Relaxed structures from a DFT study of SiFN(CH3)2 adsorbed on Si-terminated PtSi(011) (axes b < a < c)

They can include metastable forms and reference structures, such as a clean host or a free molecule. Learned potentials proposed many of the starting structures, and made any amorphous part.

A slab (C2FH6NPt48Si49), relaxed in rev-vdW-DF2 with the first 48 atoms held:
107
Lattice="13.2958 0 0 -5.9615 11.8844 0 0 0 25" pbc="T T F"
Si 6.135 1.099 6
Si 12.101 1.52 6
Si 1.321 4.07 6
Si 7.286 4.491 6
Si -3.494 7.041 6
Si 2.472 7.462 6
Si 4.988 10.012 6
Si -2.342 10.433 6
Pt 3.877 0.831 6.859
Pt 8.06 2.352 6.859
Pt -0.938 3.802 6.859
Pt 3.245 5.323 6.859
Pt 7.544 6.773 6.859
Pt -1.569 8.294 6.859
Pt 2.729 9.744 6.859
Pt 6.912 11.265 6.859
Pt 10.164 0.376 7.21
Pt 1.167 1.826 7.21
Pt 5.35 3.347 7.21
Pt 9.648 4.797 7.21
Pt 0.535 6.318 7.21
Pt 4.834 7.768 7.21
Pt -4.279 9.289 7.21
Pt 0.019 10.739 7.21
Si 7.906 0.108 8.069
Si 10.422 2.658 8.069
Si 3.091 3.079 8.069
Si 5.607 5.629 8.069
Si -1.723 6.051 8.069
Si 0.793 8.601 8.069
Si 6.758 9.022 8.069
Si -4.021 11.572 8.069
Si 4.608 0.151 9.099
Si 7.124 2.701 9.099
Si -0.206 3.122 9.099
Si 2.31 5.672 9.099
Si 8.275 6.093 9.099
Si -2.505 8.643 9.099
Si 3.461 9.065 9.099
Si 5.977 11.615 9.099
Pt 0.567 0.984 9.958
Pt 4.866 2.433 9.958
Pt 9.049 3.955 9.958
Pt 0.051 5.405 9.958
Pt 4.234 6.926 9.958
Pt 8.533 8.376 9.958
Pt -0.58 9.897 9.958
Pt 3.719 11.347 9.958
Pt 6.946 0.465 10.289
Pt 11.174 1.964 10.254
Pt 2.136 3.439 10.259
Pt 6.363 4.942 10.267
Pt -2.676 6.407 10.271
Pt 1.559 7.909 10.265
Pt 5.806 9.388 10.267
Pt -3.268 10.885 10.257
Si 2.844 1.299 11.127
Si 8.946 1.635 11.13
Si -1.963 4.25 11.117
Si 4.134 4.601 11.124
Si 6.501 7.241 11.125
Si -0.704 7.625 11.076
Si 1.713 10.213 11.122
Si 7.795 10.559 11.117
Si -0.412 1.239 12.298
Si 5.536 1.622 12.298
Si 8.033 4.153 12.293
Si 0.759 4.605 12.274
Si 3.248 7.162 12.267
Si 9.132 7.575 12.259
Si -1.587 10.128 12.288
Si 4.412 10.583 12.278
Pt 10.573 1.006 13.04
Pt 5.718 3.942 13.041
Pt 9.995 5.354 13.046
Pt 0.892 6.958 12.998
Pt 5.219 8.373 13.043
Pt -3.936 9.9 13.02
Pt 1.556 2.434 13.073
Pt 0.381 11.288 13.109
Pt 3.58 0.423 13.208
Pt 7.826 1.852 13.209
Pt 3.03 4.88 13.207
Pt 7.237 6.347 13.204
Pt -1.915 7.839 13.189
Pt 2.504 9.36 13.205
Pt 6.693 10.822 13.202
Pt -1.215 3.435 13.257
Si -0.976 5.739 14
Si 1.301 0.166 14.18
Si 3.834 2.717 14.179
Si 9.764 3.113 14.172
Si 4.967 6.119 14.186
Si 7.467 8.652 14.169
Si 0.317 9.089 14.206
Si 2.724 11.642 14.2
Si -1.332 8.059 15.462
N -0.891 6.243 15.868
H 1.226 6.427 15.93
H 10.337 5.811 16.181
C 0.422 5.975 16.524
H 0.583 4.888 16.578
H -1.826 4.528 16.701
C -1.99 5.615 16.663
F -2.106 8.53 16.795
H 0.418 6.399 17.539
H -1.993 6.032 17.68

A slab (C2FH6NPt48Si49), relaxed in rev-vdW-DF2 with the first 48 atoms held:
107
Lattice="13.2958 0 0 -5.9615 11.8844 0 0 0 25" pbc="T T F"
Si 6.135 1.099 6
Si 12.101 1.52 6
Si 1.321 4.07 6
Si 7.286 4.491 6
Si -3.494 7.041 6
Si 2.472 7.462 6
Si 4.988 10.012 6
Si -2.342 10.433 6
Pt 3.877 0.831 6.859
Pt 8.06 2.352 6.859
Pt -0.938 3.802 6.859
Pt 3.245 5.323 6.859
Pt 7.544 6.773 6.859
Pt -1.569 8.294 6.859
Pt 2.729 9.744 6.859
Pt 6.912 11.265 6.859
Pt 10.164 0.376 7.21
Pt 1.167 1.826 7.21
Pt 5.35 3.347 7.21
Pt 9.648 4.797 7.21
Pt 0.535 6.318 7.21
Pt 4.834 7.768 7.21
Pt -4.279 9.289 7.21
Pt 0.019 10.739 7.21
Si 7.906 0.108 8.069
Si 10.422 2.658 8.069
Si 3.091 3.079 8.069
Si 5.607 5.629 8.069
Si -1.723 6.051 8.069
Si 0.793 8.601 8.069
Si 6.758 9.022 8.069
Si -4.021 11.572 8.069
Si 4.608 0.151 9.099
Si 7.124 2.701 9.099
Si -0.206 3.122 9.099
Si 2.31 5.672 9.099
Si 8.275 6.093 9.099
Si -2.505 8.643 9.099
Si 3.461 9.065 9.099
Si 5.977 11.615 9.099
Pt 0.567 0.984 9.958
Pt 4.866 2.433 9.958
Pt 9.049 3.955 9.958
Pt 0.051 5.405 9.958
Pt 4.234 6.926 9.958
Pt 8.533 8.376 9.958
Pt -0.58 9.897 9.958
Pt 3.719 11.347 9.958
Pt 6.963 0.473 10.27
Pt 11.168 1.975 10.261
Pt 2.13 3.449 10.282
Pt 6.348 4.931 10.299
Pt -2.672 6.412 10.276
Pt 1.55 7.91 10.254
Pt 5.812 9.385 10.261
Pt -3.263 10.877 10.254
Si 2.831 1.299 11.079
Si -1.954 4.267 11.12
Si 4.087 4.669 11.094
Si 6.52 7.242 11.127
Si -0.672 7.57 11.128
Si 1.722 10.206 11.123
Si 7.804 10.551 11.118
Si 8.937 1.638 11.218
Si 5.613 1.611 12.233
Si -0.38 1.222 12.294
Si 8.106 4.206 12.256
Si 0.761 4.622 12.286
Si 3.259 7.177 12.296
Si 9.233 7.587 12.303
Si -1.551 10.109 12.278
Si 4.413 10.569 12.276
Pt 10.586 0.983 13.04
Pt 0.942 6.935 13.041
Pt 5.244 8.387 13.031
Pt -3.87 9.901 13.022
Pt 0.419 11.311 13.011
Pt 3.592 0.42 13.139
Pt 1.571 2.421 13.13
Pt 5.807 4.016 13.057
Pt 10.059 5.384 13.063
Pt -1.162 3.408 13.193
Pt 3.051 4.893 13.231
Pt 7.288 6.404 13.211
Pt -1.77 7.825 13.212
Pt 2.47 9.358 13.215
Pt 6.72 10.819 13.203
Pt 7.878 1.842 13.527
Si 3.869 2.7 13.982
Si 1.321 0.149 14.186
Si 9.897 3.155 14.162
Si -0.937 5.701 14.211
Si 4.961 6.202 14.208
Si 7.521 8.685 14.182
Si 0.179 9.082 14.164
Si 2.8 11.581 14.273
Si 6.505 2.979 15.056
H 5.138 0.351 15.597
N 4.774 2.453 15.689
C 4.718 1.088 16.294
H 4.29 4.456 16.282
F 7.035 3.763 16.366
H 3.673 0.825 16.512
C 4.236 3.436 16.686
H 3.185 3.188 16.893
H 5.301 1.089 17.228
H 4.827 3.38 17.61

A slab (C2FH6NPt48Si49), relaxed in rev-vdW-DF2 with the first 48 atoms held:
107
Lattice="13.2958 0 0 -5.9615 11.8844 0 0 0 25" pbc="T T F"
Si 6.135 1.099 6
Si 12.101 1.52 6
Si 1.321 4.07 6
Si 7.286 4.491 6
Si -3.494 7.041 6
Si 2.472 7.462 6
Si 4.988 10.012 6
Si -2.342 10.433 6
Pt 3.877 0.831 6.859
Pt 8.06 2.352 6.859
Pt -0.938 3.802 6.859
Pt 3.245 5.323 6.859
Pt 7.544 6.773 6.859
Pt -1.569 8.294 6.859
Pt 2.729 9.744 6.859
Pt 6.912 11.265 6.859
Pt 10.164 0.376 7.21
Pt 1.167 1.826 7.21
Pt 5.35 3.347 7.21
Pt 9.648 4.797 7.21
Pt 0.535 6.318 7.21
Pt 4.834 7.768 7.21
Pt -4.279 9.289 7.21
Pt 0.019 10.739 7.21
Si 7.906 0.108 8.069
Si 10.422 2.658 8.069
Si 3.091 3.079 8.069
Si 5.607 5.629 8.069
Si -1.723 6.051 8.069
Si 0.793 8.601 8.069
Si 6.758 9.022 8.069
Si -4.021 11.572 8.069
Si 4.608 0.151 9.099
Si 7.124 2.701 9.099
Si -0.206 3.122 9.099
Si 2.31 5.672 9.099
Si 8.275 6.093 9.099
Si -2.505 8.643 9.099
Si 3.461 9.065 9.099
Si 5.977 11.615 9.099
Pt 0.567 0.984 9.958
Pt 4.866 2.433 9.958
Pt 9.049 3.955 9.958
Pt 0.051 5.405 9.958
Pt 4.234 6.926 9.958
Pt 8.533 8.376 9.958
Pt -0.58 9.897 9.958
Pt 3.719 11.347 9.958
Pt 6.954 0.479 10.269
Pt 11.177 1.97 10.269
Pt 2.139 3.442 10.256
Pt 6.354 4.927 10.271
Pt -2.67 6.41 10.259
Pt 1.548 7.907 10.255
Pt 5.781 9.382 10.317
Pt -3.273 10.869 10.284
Si 6.543 7.234 11.035
Si 2.85 1.3 11.122
Si 8.947 1.639 11.125
Si -1.962 4.269 11.124
Si 4.113 4.616 11.123
Si -0.678 7.579 11.13
Si 1.684 10.213 11.11
Si 7.787 10.573 11.111
Si -0.408 1.277 12.288
Si 5.526 1.622 12.286
Si 8.074 4.172 12.261
Si 0.733 4.645 12.299
Si 3.251 7.18 12.312
Si 9.236 7.561 12.262
Si -1.587 10.129 12.298
Si 4.361 10.632 12.255
Pt 1.577 2.48 13.036
Pt 10.032 5.396 13.045
Pt 0.393 11.345 13.042
Pt 10.558 1.008 13.063
Pt 5.747 3.898 13.056
Pt 7.22 6.359 13.119
Pt 0.925 6.939 13.06
Pt 5.174 8.518 13.107
Pt -3.925 9.856 13.117
Pt 3.565 0.401 13.198
Pt 7.849 1.9 13.21
Pt -1.224 3.417 13.212
Pt -1.781 7.841 13.22
Pt 2.412 9.372 13.195
Pt 6.71 10.906 13.201
Pt 3.064 4.901 13.255
Si 7.464 8.642 13.986
Si 1.306 0.229 14.184
Si 3.819 2.686 14.183
Si 9.784 3.154 14.186
Si -0.984 5.695 14.186
Si 5.059 5.937 14.222
Si 0.148 9.1 14.182
Si 2.672 11.649 14.186
Si 5.195 7.922 15.379
N 6.996 8.378 15.85
H 7.785 6.403 15.968
H 6.426 10.414 16.153
C 7.801 7.333 16.55
H 8.842 7.683 16.637
F 4.367 8.539 16.615
C 7.035 9.643 16.643
H 8.075 9.998 16.697
H 7.386 7.158 17.553
H 6.647 9.456 17.654

A slab (C2FH6NPt48Si49), relaxed in rev-vdW-DF2 with the first 48 atoms held:
107
Lattice="13.2958 0 0 -5.9615 11.8844 0 0 0 25" pbc="T T F"
Si 6.135 1.099 6
Si 12.101 1.52 6
Si 1.321 4.07 6
Si 7.286 4.491 6
Si -3.494 7.041 6
Si 2.472 7.462 6
Si 4.988 10.012 6
Si -2.342 10.433 6
Pt 3.877 0.831 6.859
Pt 8.06 2.352 6.859
Pt -0.938 3.802 6.859
Pt 3.245 5.323 6.859
Pt 7.544 6.773 6.859
Pt -1.569 8.294 6.859
Pt 2.729 9.744 6.859
Pt 6.912 11.265 6.859
Pt 10.164 0.376 7.21
Pt 1.167 1.826 7.21
Pt 5.35 3.347 7.21
Pt 9.648 4.797 7.21
Pt 0.535 6.318 7.21
Pt 4.834 7.768 7.21
Pt -4.279 9.289 7.21
Pt 0.019 10.739 7.21
Si 7.906 0.108 8.069
Si 10.422 2.658 8.069
Si 3.091 3.079 8.069
Si 5.607 5.629 8.069
Si -1.723 6.051 8.069
Si 0.793 8.601 8.069
Si 6.758 9.022 8.069
Si -4.021 11.572 8.069
Si 4.608 0.151 9.099
Si 7.124 2.701 9.099
Si -0.206 3.122 9.099
Si 2.31 5.672 9.099
Si 8.275 6.093 9.099
Si -2.505 8.643 9.099
Si 3.461 9.065 9.099
Si 5.977 11.615 9.099
Pt 0.567 0.984 9.958
Pt 4.866 2.433 9.958
Pt 9.049 3.955 9.958
Pt 0.051 5.405 9.958
Pt 4.234 6.926 9.958
Pt 8.533 8.376 9.958
Pt -0.58 9.897 9.958
Pt 3.719 11.347 9.958
Pt 11.177 1.959 10.249
Pt 1.548 7.913 10.245
Pt 6.957 0.475 10.26
Pt 2.147 3.421 10.337
Pt 6.352 4.946 10.255
Pt -2.678 6.431 10.299
Pt 5.815 9.383 10.275
Pt -3.264 10.879 10.253
Si 2.88 1.281 11.134
Si 8.948 1.64 11.116
Si -1.993 4.27 11.074
Si 6.533 7.234 11.129
Si -0.693 7.618 11.124
Si 1.711 10.212 11.118
Si 7.814 10.538 11.137
Si 4.125 4.613 11.224
Si 0.779 4.584 12.153
Si -0.404 1.174 12.281
Si 5.553 1.653 12.254
Si 8.112 4.201 12.293
Si 3.307 7.119 12.309
Si 9.273 7.572 12.307
Si -1.553 10.149 12.304
Si 4.419 10.521 12.299
Pt 0.978 6.869 12.94
Pt 10.559 0.952 13.002
Pt 5.777 3.963 13.031
Pt -3.845 9.889 13.031
Pt 0.422 11.358 13.027
Pt -1.232 3.372 13.123
Pt 5.266 8.341 13.061
Pt 3.586 0.48 13.237
Pt 7.859 1.9 13.201
Pt 1.489 2.466 13.204
Pt 10.083 5.378 13.157
Pt 7.329 6.374 13.209
Pt 2.452 9.304 13.183
Pt 6.724 10.784 13.228
Pt -1.709 7.844 13.279
Pt 3.091 4.864 13.53
Si -0.871 5.649 14
Si 1.323 0.126 14.195
Si 9.791 3.099 14.158
Si 5.072 6.136 14.214
Si 7.558 8.662 14.223
Si 0.195 9.127 14.15
Si 2.696 11.616 14.164
Si 4.178 2.628 14.361
Si 1.492 3.994 15.047
N 0.007 5.098 15.63
H 1.267 6.812 15.811
H -1.229 3.397 16.02
C 0.546 6.253 16.422
F 1.804 3.401 16.524
C -0.917 4.321 16.523
H -1.807 4.931 16.737
H -0.284 6.916 16.705
H 1.039 5.87 17.326
H -0.397 4.076 17.457

A slab (C2FH6NPt48Si49), relaxed in rev-vdW-DF2 with the first 48 atoms held:
107
Lattice="13.2958 0 0 -5.9615 11.8844 0 0 0 25" pbc="T T F"
Si 6.135 1.099 6
Si 12.101 1.52 6
Si 1.321 4.07 6
Si 7.286 4.491 6
Si -3.494 7.041 6
Si 2.472 7.462 6
Si 4.988 10.012 6
Si -2.342 10.433 6
Pt 3.877 0.831 6.859
Pt 8.06 2.352 6.859
Pt -0.938 3.802 6.859
Pt 3.245 5.323 6.859
Pt 7.544 6.773 6.859
Pt -1.569 8.294 6.859
Pt 2.729 9.744 6.859
Pt 6.912 11.265 6.859
Pt 10.164 0.376 7.21
Pt 1.167 1.826 7.21
Pt 5.35 3.347 7.21
Pt 9.648 4.797 7.21
Pt 0.535 6.318 7.21
Pt 4.834 7.768 7.21
Pt -4.279 9.289 7.21
Pt 0.019 10.739 7.21
Si 7.906 0.108 8.069
Si 10.422 2.658 8.069
Si 3.091 3.079 8.069
Si 5.607 5.629 8.069
Si -1.723 6.051 8.069
Si 0.793 8.601 8.069
Si 6.758 9.022 8.069
Si -4.021 11.572 8.069
Si 4.608 0.151 9.099
Si 7.124 2.701 9.099
Si -0.206 3.122 9.099
Si 2.31 5.672 9.099
Si 8.275 6.093 9.099
Si -2.505 8.643 9.099
Si 3.461 9.065 9.099
Si 5.977 11.615 9.099
Pt 0.567 0.984 9.958
Pt 4.866 2.433 9.958
Pt 9.049 3.955 9.958
Pt 0.051 5.405 9.958
Pt 4.234 6.926 9.958
Pt 8.533 8.376 9.958
Pt -0.58 9.897 9.958
Pt 3.719 11.347 9.958
Pt 6.945 0.467 10.28
Pt 11.173 1.965 10.256
Pt 2.136 3.439 10.258
Pt 6.363 4.943 10.264
Pt -2.677 6.404 10.26
Pt 1.555 7.91 10.272
Pt 5.805 9.387 10.268
Pt -3.272 10.883 10.258
Si 2.844 1.299 11.127
Si 8.942 1.639 11.129
Si -1.958 4.254 11.14
Si 4.136 4.6 11.125
Si 6.505 7.243 11.125
Si -0.709 7.61 11.072
Si 1.722 10.217 11.113
Si 7.79 10.558 11.12
Si -0.42 1.234 12.299
Si 5.539 1.633 12.296
Si 8.053 4.176 12.3
Si 0.756 4.586 12.261
Si 3.252 7.16 12.276
Si 9.158 7.574 12.266
Si -1.615 10.157 12.268
Si 4.398 10.579 12.281
Pt 10.559 0.998 13.04
Pt 5.731 3.945 13.044
Pt 10.041 5.373 13.032
Pt 0.916 6.912 12.987
Pt 5.209 8.38 13.049
Pt -3.935 9.9 13.024
Pt 1.561 2.422 13.062
Pt 0.38 11.302 13.095
Pt 3.58 0.429 13.214
Pt 7.831 1.869 13.215
Pt 3.041 4.87 13.21
Pt 7.241 6.355 13.199
Pt -1.859 7.865 13.217
Pt 2.473 9.358 13.208
Pt 6.687 10.821 13.206
Pt -1.199 3.411 13.269
Si 0.195 9.029 14
Si 9.779 3.14 14.145
Si 1.296 0.169 14.184
Si 3.838 2.719 14.186
Si -0.86 5.654 14.189
Si 4.971 6.12 14.184
Si 7.467 8.651 14.165
Si 2.705 11.637 14.196
Si -1.531 7.406 15.526
N -0.217 8.746 15.864
H -1.744 10.24 15.867
H 1.437 7.458 16.211
C -0.866 9.956 16.465
H -0.148 10.789 16.456
C 0.963 8.332 16.678
H 1.69 9.158 16.714
F -2.434 7.484 16.86
H -1.178 9.731 17.494
H 0.632 8.083 17.697
